Relaxed structures from a DFT study of the Ga vacancy at the Ga core of the 90° Shockley partial in GaAs (F-43m)

They can include metastable forms and reference structures, such as a clean host or a free molecule. Learned potentials proposed many of the starting structures, and made any amorphous part.

The defect in the dipole's cell (As288Ga287, net moment 1 μB), relaxed in r2SCAN:
575
Lattice="19.6274 -19.6999 0.0151 21.968 19.6999 -0.0305 0 0 16.0337" pbc="T T T"
As 20.438 -16.822 0.017
Ga 22.73 -15.993 0.02
As 15.682 -13.525 0.014
As 22.626 -13.536 0.012
Ga 18.003 -12.699 0.015
As 10.985 -10.245 0.024
As 17.97 -10.237 0.009
Ga 20.29 -9.424 0.006
As 20.324 -6.966 0.002
Ga 29.509 -6.208 0.015
Ga 8.612 -6.103 0.021
Ga 15.698 -6.09 0
Ga 22.641 -6.146 -0.002
As 29.565 -3.749 0.008
As 8.534 -3.64 0.024
Ga 3.817 -2.867 0.021
Ga 1.117 0.419 0.03
As 35.448 2.829 0.005
As 7.636 2.881 -0.004
Ga 23.462 3.705 -0.013
Ga 37.76 3.716 -0.009
As 16.689 6.138 -0.01
As 30.604 6.108 0.03
As 23.582 6.162 -0.008
Ga 18.988 6.96 -0.012
Ga 25.911 6.977 -0.001
Ga 32.941 6.965 0.001
As 12.143 9.387 -0.015
As 19.016 9.415 -0.004
As 25.952 9.44 -0.002
Ga 14.435 10.194 0.02
Ga 21.314 10.253 -0.009
Ga 28.279 10.268 0.012
As 21.28 12.712 -0.011
As 28.259 12.736 -0.002
Ga 16.69 13.458 -0.012
Ga 23.584 13.54 -0.011
As 23.478 15.998 -0.018
Ga 18.851 16.798 -0.019
As 3.465 -0.414 0.094
Ga 8.019 0.415 0.09
Ga 30.586 3.621 0.083
As 14.407 12.635 0.064
Ga 31.874 -3.02 0.212
As 32.431 -0.629 0.722
As 34.725 -0.618 1.742
Ga 11.174 0.637 1.746
As 14.892 -0.212 1.796
As 12.253 -3.57 1.88
As 28.791 -0.477 1.943
Ga 24.312 0.426 1.925
As 10.947 3.023 1.941
Ga 13.295 3.688 1.931
Ga 8.703 7.013 1.947
As 16.986 -16.813 2.014
Ga 19.291 -15.979 2.02
As 19.172 -13.527 2.015
As 26.048 -13.504 1.994
Ga 14.474 -12.735 2.018
Ga 21.478 -12.709 2.013
As 14.469 -10.252 2.011
As 21.441 -10.255 2.006
As 28.309 -10.257 1.987
Ga 30.623 -9.522 1.995
Ga 9.818 -9.388 2.033
Ga 16.801 -9.413 2.013
Ga 23.743 -9.43 2.006
As 30.611 -7.092 2.002
As 23.771 -6.979 2.001
As 9.831 -6.897 2.022
As 16.838 -6.942 2.01
Ga 26.075 -6.173 1.997
Ga 19.177 -6.136 2.006
Ga 12.18 -6.048 1.955
As 5.034 -3.665 2.033
As 19.298 -3.679 2.004
As 26.167 -3.717 1.991
Ga 35.108 -3.038 2.006
Ga 21.635 -2.854 1.993
Ga 28.472 -2.936 2.008
Ga 14.667 -2.667 1.959
As 21.955 -0.407 1.97
Ga 17.273 0.396 1.967
Ga 39.277 0.434 1.975
As 17.686 2.849 1.976
As 4.246 2.873 2.009
As 24.631 2.872 1.979
Ga 34.157 3.578 2.009
Ga 19.989 3.684 1.985
Ga 27.004 3.668 1.993
Ga 6.498 3.758 1.978
As 13.282 6.147 1.974
As 20.12 6.142 1.994
As 27.088 6.138 1.997
As 34.104 6.079 1.996
Ga 29.435 6.944 2.04
Ga 15.571 6.953 1.995
Ga 22.427 6.981 1.995
As 15.579 9.396 2.017
As 22.471 9.441 1.997
As 29.464 9.432 2.016
Ga 17.869 10.224 2.001
Ga 24.786 10.27 1.999
As 17.832 12.676 2.003
As 24.765 12.733 1.996
Ga 20.116 13.518 1.994
Ga 27.085 13.571 2.004
As 20.007 15.974 1.984
Ga 22.287 16.815 1.983
As 21.965 19.274 1.991
Ga 32.894 -6.309 2.11
Ga 7.358 -2.791 2.066
Ga 4.674 0.427 2.076
As 31.71 2.773 2.136
As 32.857 -3.877 2.235
As 7.074 -0.331 2.217
Ga 31.034 0.397 2.45
As 11.788 -0.423 3.837
Ga 11.155 -2.817 3.934
As 38.08 -0.429 3.917
Ga 27.643 0.402 3.897
Ga 35.696 0.416 3.88
As 20.443 -16.821 4.023
Ga 22.734 -15.992 4.03
As 15.679 -13.537 4.017
As 22.62 -13.542 4.018
Ga 18.001 -12.709 4.016
Ga 24.911 -12.719 4.014
As 10.984 -10.259 4.029
As 24.867 -10.274 4.008
As 17.972 -10.249 4.01
Ga 27.162 -9.477 3.996
Ga 13.308 -9.382 4.01
Ga 20.292 -9.433 4.01
As 20.328 -6.977 4.003
As 27.161 -7.044 4.001
As 13.327 -6.894 3.99
Ga 29.472 -6.341 4.005
Ga 22.641 -6.15 4.002
Ga 15.676 -6.075 4.005
Ga 8.668 -6.019 4.035
As 29.464 -3.924 3.995
As 36.24 -3.772 4.029
As 22.759 -3.696 3.993
As 15.76 -3.603 3.994
As 8.678 -3.513 4.046
Ga 3.79 -2.876 4.025
Ga 25.073 -2.876 3.991
Ga 18.143 -2.832 4.001
As 3.458 -0.419 4.025
As 18.432 -0.387 3.996
As 25.343 -0.422 3.961
Ga 1.136 0.424 3.999
Ga 14.153 0.375 3.999
Ga 20.806 0.419 3.982
As 28.148 2.826 4.019
As 14.297 2.857 3.985
As 21.136 2.867 3.984
As 35.419 2.86 3.996
As 7.569 2.999 4.012
Ga 16.591 3.681 3.982
Ga 23.471 3.697 3.984
Ga 37.757 3.704 3.98
Ga 9.834 3.843 3.994
As 16.683 6.135 4.004
As 23.59 6.159 3.993
As 9.843 6.26 3.955
Ga 32.942 6.948 4.01
Ga 12.156 6.979 3.98
Ga 18.981 6.958 3.997
Ga 25.92 6.983 3.998
As 12.141 9.415 3.994
As 19.013 9.41 4.002
As 25.967 9.453 4
Ga 14.444 10.183 4.03
Ga 21.309 10.249 4.001
Ga 28.298 10.295 4.012
As 21.274 12.705 3.998
As 28.302 12.779 4.004
Ga 16.691 13.476 4.014
Ga 23.576 13.532 3.997
As 23.461 15.988 3.99
Ga 18.854 16.817 3.98
Ga 30.569 3.611 4.13
As 30.597 6.098 4.072
As 14.426 12.614 4.072
Ga 31.672 -3.047 4.239
Ga 8.077 0.614 4.332
As 31.156 -0.642 4.766
Ga 10.29 0.608 5.433
As 28.851 -0.627 5.756
As 34.782 -0.48 5.928
Ga 39.256 0.423 5.932
As 10.944 2.934 5.936
As 16.962 -16.821 6.019
Ga 19.274 -15.991 6.025
As 19.162 -13.534 6.025
As 26.044 -13.501 6.033
Ga 14.511 -12.697 6.022
Ga 21.471 -12.719 6.024
As 21.432 -10.263 6.017
As 28.309 -10.251 6.004
As 14.488 -10.229 6.01
Ga 30.619 -9.499 6.017
Ga 9.818 -9.396 6.034
Ga 16.817 -9.409 6.011
Ga 23.735 -9.442 6.011
As 30.61 -7.066 6.03
As 23.757 -6.993 6.008
As 9.829 -6.907 6.036
As 16.851 -6.948 5.996
Ga 26.061 -6.202 6.006
Ga 12.177 -6.06 6.019
Ga 19.187 -6.141 6.003
As 26.129 -3.756 6.004
As 4.996 -3.702 6.024
As 19.311 -3.687 5.988
As 12.231 -3.575 6.023
Ga 28.429 -3.032 5.98
Ga 21.646 -2.859 5.995
Ga 35.082 -2.946 6.016
Ga 7.301 -2.817 6.034
Ga 14.651 -2.781 6.045
As 21.957 -0.411 5.978
Ga 17.324 0.412 6.048
Ga 24.283 0.437 5.976
As 4.23 2.878 6.026
As 17.696 2.861 5.998
As 24.613 2.881 5.996
Ga 13.238 3.723 5.979
Ga 20.011 3.683 5.992
Ga 26.97 3.695 5.994
Ga 34.237 3.692 6.039
Ga 6.491 3.759 6.039
As 20.123 6.144 6.001
As 13.261 6.166 5.989
As 27.075 6.156 6.01
As 34.157 6.155 6.013
Ga 8.704 7.016 5.979
Ga 15.562 6.956 6.01
Ga 22.432 6.973 5.998
Ga 29.419 6.97 6.048
As 15.578 9.398 6.033
As 22.469 9.432 6.003
As 29.456 9.447 6.024
Ga 17.872 10.219 6.007
Ga 24.783 10.254 6.004
As 17.843 12.666 6.007
As 24.751 12.714 6.001
Ga 20.12 13.529 6.001
Ga 27.066 13.543 6.003
As 20.009 15.988 5.99
Ga 22.292 16.827 5.993
As 21.984 19.288 5.972
Ga 32.903 -6.296 6.086
As 6.747 -0.406 6.121
Ga 4.469 0.415 6.072
As 32.871 -3.861 6.168
As 14.931 -0.335 6.191
As 31.91 2.824 6.15
Ga 32.553 0.441 6.457
As 10.183 -0.395 7.703
Ga 10.82 -2.787 7.932
As 25.496 -0.419 7.92
Ga 27.891 0.416 7.888
Ga 35.936 0.392 7.885
Ga 9.87 3.778 7.95
As 20.43 -16.822 8.035
Ga 22.721 -15.992 8.038
As 15.683 -13.526 8.031
As 22.623 -13.535 8.03
Ga 18.003 -12.699 8.031
Ga 24.906 -12.678 8.025
As 10.983 -10.252 8.042
As 17.969 -10.238 8.024
As 24.88 -10.234 8.019
Ga 13.317 -9.413 8.02
Ga 20.291 -9.427 8.021
Ga 27.183 -9.43 8.008
As 20.325 -6.969 8.014
As 27.203 -6.985 8.014
As 13.359 -6.942 7.999
Ga 29.511 -6.212 8.03
Ga 8.596 -6.12 8.041
Ga 15.709 -6.137 8.013
Ga 22.642 -6.147 8.013
As 29.566 -3.751 8.024
As 36.232 -3.794 8.003
As 8.505 -3.663 8.046
As 15.837 -3.686 8.002
As 22.763 -3.688 8.004
Ga 3.809 -2.866 8.04
Ga 18.196 -2.867 8.004
Ga 25.082 -2.862 8.001
As 18.544 -0.424 7.989
As 38.235 -0.433 7.972
Ga 1.109 0.419 8.049
Ga 20.859 0.421 7.981
As 35.449 2.828 8.022
As 7.629 2.878 8.014
As 21.144 2.871 8
As 28.183 2.855 7.977
As 14.366 3.004 8.003
Ga 16.651 3.747 8.005
Ga 23.472 3.706 8.001
Ga 37.76 3.716 8.009
As 30.602 6.105 8.047
As 9.841 6.21 7.969
As 16.715 6.184 8.014
As 23.583 6.162 8.008
Ga 12.14 6.983 7.99
Ga 19.008 6.989 8.008
Ga 25.911 6.974 8.016
Ga 32.94 6.96 8.018
As 12.138 9.411 8
As 19.026 9.436 8.014
As 25.948 9.436 8.014
Ga 14.435 10.203 8.037
Ga 21.322 10.264 8.008
Ga 28.273 10.259 8.029
As 21.283 12.72 8.006
As 28.247 12.723 8.015
Ga 16.692 13.464 8.004
Ga 23.585 13.543 8.006
As 23.474 15.999 8
Ga 18.854 16.801 7.998
As 3.45 -0.415 8.114
Ga 7.895 0.396 8.11
Ga 30.585 3.619 8.099
As 14.408 12.643 8.081
Ga 31.875 -3.02 8.229
Ga 13.883 0.625 8.267
As 32.431 -0.629 8.739
Ga 11.658 0.614 9.35
As 34.725 -0.617 9.759
As 12.25 -3.561 9.883
Ga 24.33 0.427 9.937
As 10.979 2.938 9.924
As 16.985 -16.812 10.034
Ga 19.289 -15.978 10.041
As 19.171 -13.525 10.034
As 26.048 -13.509 10.013
Ga 14.474 -12.737 10.037
Ga 21.478 -12.708 10.033
As 14.469 -10.255 10.032
As 21.44 -10.254 10.025
As 28.307 -10.253 10.006
Ga 30.621 -9.517 10.019
Ga 9.82 -9.386 10.05
Ga 16.804 -9.421 10.034
Ga 23.742 -9.428 10.024
As 30.611 -7.088 10.024
As 16.843 -6.953 10.037
As 23.769 -6.976 10.018
As 9.834 -6.895 10.038
Ga 26.074 -6.17 10.015
Ga 19.181 -6.146 10.023
Ga 12.184 -6.043 9.968
As 19.311 -3.689 10.022
As 26.165 -3.714 10.009
Ga 35.109 -3.037 10.024
Ga 21.646 -2.855 10.008
Ga 28.471 -2.937 10.024
Ga 14.702 -2.805 9.988
As 28.786 -0.477 9.959
As 15.229 -0.399 10.021
As 21.981 -0.408 9.982
Ga 17.517 0.41 10.02
Ga 39.282 0.435 9.998
As 4.238 2.872 10.026
As 17.723 2.869 10.008
As 24.638 2.874 9.996
Ga 34.156 3.577 10.027
Ga 6.493 3.749 9.991
Ga 20.024 3.696 10.009
Ga 27.008 3.67 10.009
Ga 13.225 3.825 9.981
As 27.09 6.14 10.015
As 34.103 6.078 10.014
As 13.277 6.241 10.01
As 20.132 6.153 10.011
Ga 8.702 7.018 9.965
Ga 15.583 6.984 10.02
Ga 22.437 6.986 10.014
As 15.587 9.42 10.036
As 22.475 9.445 10.015
As 29.466 9.433 10.033
Ga 17.876 10.241 10.02
Ga 24.788 10.271 10.017
As 17.836 12.689 10.021
As 24.763 12.732 10.014
Ga 20.121 13.525 10.013
Ga 27.081 13.568 10.023
As 20.009 15.98 10.002
Ga 22.29 16.819 10.004
As 21.972 19.278 10.019
Ga 32.895 -6.307 10.128
As 5.026 -3.671 10.05
Ga 7.347 -2.798 10.093
Ga 4.65 0.425 10.104
Ga 29.437 6.945 10.057
As 31.708 2.772 10.153
As 32.857 -3.875 10.254
As 7.03 -0.345 10.254
Ga 31.03 0.396 10.465
As 11.82 -0.359 11.665
Ga 11.204 -2.735 11.946
As 38.08 -0.428 11.937
Ga 27.642 0.403 11.917
Ga 35.695 0.417 11.898
As 14.301 2.853 11.942
Ga 9.857 3.817 11.936
As 20.445 -16.821 12.044
Ga 22.736 -15.993 12.048
As 15.678 -13.537 12.037
As 22.621 -13.542 12.038
Ga 18.001 -12.707 12.037
Ga 24.912 -12.72 12.03
As 10.986 -10.255 12.047
As 24.867 -10.274 12.026
As 17.972 -10.248 12.035
Ga 27.162 -9.476 12.016
Ga 13.308 -9.374 12.027
Ga 20.292 -9.432 12.029
As 20.327 -6.975 12.026
As 27.16 -7.043 12.02
As 13.33 -6.885 12.007
Ga 29.471 -6.34 12.026
Ga 15.684 -6.081 12.039
Ga 22.64 -6.148 12.021
Ga 8.68 -6 12.049
As 29.462 -3.923 12.014
As 36.24 -3.77 12.047
As 22.759 -3.693 12.015
Ga 3.794 -2.876 12.046
Ga 25.072 -2.872 12.01
Ga 18.167 -2.838 12.02
As 25.341 -0.419 11.986
Ga 1.146 0.425 12.033
Ga 20.881 0.421 12.019
As 28.148 2.828 12.038
As 21.157 2.873 12.01
As 35.418 2.86 12.015
As 7.584 2.988 12.017
Ga 16.588 3.679 12.012
Ga 23.485 3.703 12.005
Ga 37.757 3.705 12
As 16.689 6.136 12.017
As 9.848 6.243 11.959
As 23.598 6.165 12.012
Ga 12.149 6.996 12.02
Ga 18.985 6.96 12.014
Ga 25.927 6.988 12.016
Ga 32.942 6.951 12.028
As 12.137 9.428 12.027
As 19.016 9.413 12.018
As 25.972 9.459 12.017
Ga 14.444 10.188 12.049
Ga 21.312 10.251 12.019
Ga 28.303 10.303 12.029
As 21.276 12.708 12.016
As 28.312 12.787 12.02
Ga 16.692 13.478 12.033
Ga 23.578 13.535 12.016
As 23.463 15.99 12.009
Ga 18.854 16.818 11.999
As 15.782 -3.613 12.051
As 8.71 -3.493 12.052
As 3.472 -0.418 12.071
As 18.545 -0.402 12.059
Ga 14.158 0.356 12.064
Ga 30.569 3.613 12.148
As 30.598 6.1 12.09
As 14.426 12.618 12.092
Ga 31.671 -3.046 12.257
Ga 8.094 0.599 12.332
As 31.154 -0.641 12.784
Ga 10.368 0.656 13.316
As 28.85 -0.625 13.775
As 34.779 -0.481 13.945
As 10.955 2.961 13.915
As 16.964 -16.821 14.038
Ga 19.276 -15.991 14.045
As 19.162 -13.535 14.044
As 26.05 -13.504 14.048
Ga 14.511 -12.692 14.04
Ga 21.471 -12.718 14.042
As 21.432 -10.262 14.036
As 28.312 -10.259 14.019
As 14.487 -10.223 14.028
Ga 30.618 -9.497 14.046
Ga 16.816 -9.402 14.036
Ga 23.734 -9.44 14.027
As 23.756 -6.991 14.027
As 9.841 -6.889 14.049
As 16.851 -6.94 14.031
Ga 26.06 -6.201 14.025
Ga 19.187 -6.135 14.027
Ga 12.188 -6.021 14.03
As 26.127 -3.755 14.023
As 5.013 -3.695 14.04
As 19.311 -3.682 14.022
As 12.261 -3.532 14.033
Ga 28.426 -3.03 13.998
Ga 21.645 -2.856 14.02
Ga 35.081 -2.946 14.033
Ga 7.327 -2.822 14.039
As 21.97 -0.41 14.033
Ga 17.296 0.4 14.031
Ga 24.291 0.439 14.011
Ga 39.254 0.423 13.952
As 4.245 2.878 14.042
As 17.701 2.852 14.013
As 24.617 2.883 14.02
Ga 13.276 3.653 13.982
Ga 20.004 3.685 14.01
Ga 26.973 3.698 14.015
Ga 6.506 3.756 14.04
As 13.274 6.123 14.006
As 20.125 6.144 14.016
As 27.079 6.161 14.028
As 34.157 6.158 14.03
Ga 15.561 6.946 14.023
Ga 8.712 7.004 13.983
Ga 22.434 6.976 14.016
As 15.578 9.391 14.049
As 22.472 9.434 14.02
As 29.462 9.455 14.041
Ga 17.871 10.213 14.023
Ga 24.786 10.259 14.021
As 17.842 12.661 14.024
As 24.758 12.719 14.018
Ga 20.119 13.526 14.018
Ga 27.075 13.549 14.018
As 20.009 15.986 14.007
Ga 22.292 16.826 14.011
As 21.981 19.287 13.994
Ga 9.823 -9.383 14.051
As 30.609 -7.065 14.053
Ga 32.902 -6.297 14.106
Ga 14.671 -2.648 14.071
Ga 4.52 0.419 14.108
Ga 34.236 3.694 14.056
Ga 29.422 6.976 14.066
As 32.869 -3.861 14.186
As 6.819 -0.404 14.165
As 31.91 2.825 14.167
As 14.917 -0.185 14.274
Ga 32.551 0.442 14.473
As 10.411 -0.34 15.714
As 25.5 -0.42 15.949
Ga 27.893 0.417 15.911
Ga 35.932 0.392 15.9
Ga 9.864 3.783 15.927
Ga 24.908 -12.678 16.037
As 24.881 -10.235 16.033
Ga 13.317 -9.399 16.035
Ga 27.184 -9.436 16.022
As 27.203 -6.989 16.03
As 13.357 -6.925 16.013
As 36.23 -3.799 16.02
As 22.762 -3.687 16.027
As 15.812 -3.628 16.03
Ga 25.08 -2.862 16.021
Ga 10.867 -2.782 15.967
Ga 18.175 -2.838 16.026
As 18.482 -0.398 16.023
As 38.228 -0.436 15.987
Ga 20.81 0.42 16.016
As 14.333 2.74 15.973
As 21.133 2.868 16.019
As 28.185 2.856 15.996
Ga 16.563 3.683 16.006
As 9.849 6.211 15.983
Ga 12.159 6.95 16.002
